Relaxed crystal structures

Cu6FeO8 (Fm-3m), relaxed in r2SCAN:
{"group": "Fm-3m", "cell": {"a": 9.029}, "sites": [["Cu", "24d", 0, 0.25, 0.25], ["Fe", "4a", 0, 0, 0], ["O", "32f", 0.1392, 0.1392, 0.1392]]}

Li4Cu4O5 (I4mm), relaxed in r2SCAN:
{"group": "I4mm", "cell": {"a": 8.443, "c": 3.788}, "sites": [["Cu", "8c", 0.1598, 0.1598, 0], ["O", "8d", 0.3127, 0, -0.0175], ["Li", "8d", 0.354, 0, 0.4843], ["O", "2a", 0, 0, 0.198]]}

La4Cu4O9 (R3m), relaxed in r2SCAN:
{"group": "R3m", "cell": {"a": 7.703, "c": 16.949}, "sites": [["Cu", "3a", 0, 0, 0], ["Cu", "9b", 0.4827, 0.5173, -0.0052], ["La", "3a", 0, 0, 0.4847], ["La", "9b", 0.4995, 0.5005, 0.4992], ["O", "3a", 0, 0, 0.1055], ["O", "3a", 0, 0, 0.8947], ["O", "9b", 0.5087, 0.4913, 0.1011], ["O", "9b", 0.5057, 0.4943, 0.8881], ["O", "3a", 0, 0, 0.333]]}

Ag4Cu4O7 (I-4m2), relaxed in r2SCAN:
{"group": "I-4m2", "cell": {"a": 5.937, "c": 10.699}, "sites": [["Ag", "8i", 0.2684, 0, 0.1402], ["Cu", "8i", 0.252, 0, 0.6219], ["O", "4e", 0, 0, 0.2681], ["O", "4f", 0, 0.5, 0.0088], ["O", "2c", 0, 0.5, 0.25], ["O", "2b", 0, 0, 0.5], ["O", "2a", 0, 0, 0]]}

LiCu4FeO8 (F-43m), relaxed in r2SCAN:
{"group": "F-43m", "cell": {"a": 8.206}, "sites": [["Fe", "4a", 0, 0, 0], ["Li", "4c", 0.25, 0.25, 0.25], ["Cu", "16e", 0.623, 0.623, 0.623], ["O", "16e", 0.8684, 0.8684, 0.8684], ["O", "16e", 0.3862, 0.3862, 0.3862]]}

NaCu4FeO8 (F-43m), relaxed in r2SCAN:
{"group": "F-43m", "cell": {"a": 8.363}, "sites": [["Fe", "4a", 0, 0, 0], ["Na", "4c", 0.25, 0.25, 0.25], ["Cu", "16e", 0.6232, 0.6232, 0.6232], ["O", "16e", 0.8689, 0.8689, 0.8689], ["O", "16e", 0.393, 0.393, 0.393]]}

LiCu4FeO8 (R3m), relaxed in r2SCAN:
{"group": "R3m", "cell": {"a": 5.787, "c": 14.22}, "sites": [["Cu", "3a", 0, 0, 0], ["Li", "3a", 0, 0, 0.2608], ["Fe", "3a", 0, 0, 0.6269], ["Cu", "9b", 0.8325, 0.1675, 0.7958], ["O", "3a", 0, 0, 0.8645], ["O", "3a", 0, 0, 0.3944], ["O", "9b", 0.8154, 0.1846, 0.0427], ["O", "9b", 0.5198, 0.4802, 0.8832]]}

LiCu4FeO8 (P2/m), relaxed in r2SCAN:
{"group": "P2/m", "cell": {"a": 7.521, "b": 5.487, "c": 5.669, "beta": 136.14}, "sites": [["Cu", "1a", 0, 0, 0], ["Cu", "1b", 0, 0.5, 0], ["Cu", "2j", 0.5, 0.2529, 0], ["Fe", "1g", 0.5, 0, 0.5], ["Li", "1h", 0.5, 0.5, 0.5], ["O", "4o", 0.2256, 0.2349, 0.311], ["O", "2m", 0.6232, 0, -0.0661], ["O", "2n", 0.6286, 0.5, -0.0496]]}

LiCu4FeO8 (C2/m), relaxed in r2SCAN:
{"group": "C2/m", "cell": {"a": 10.014, "b": 5.82, "c": 5.821, "beta": 126.78}, "sites": [["Fe", "2a", 0, 0, 0], ["Li", "2c", 0, 0, 0.5], ["Cu", "4e", 0.25, 0.25, 0], ["Cu", "4i", 0.3789, 0, 0.6613], ["O", "8j", 0.0173, 0.2255, 0.7906], ["O", "4i", 0.2275, 0, 0.2605], ["O", "4i", 0.2451, 0, 0.7927]]}
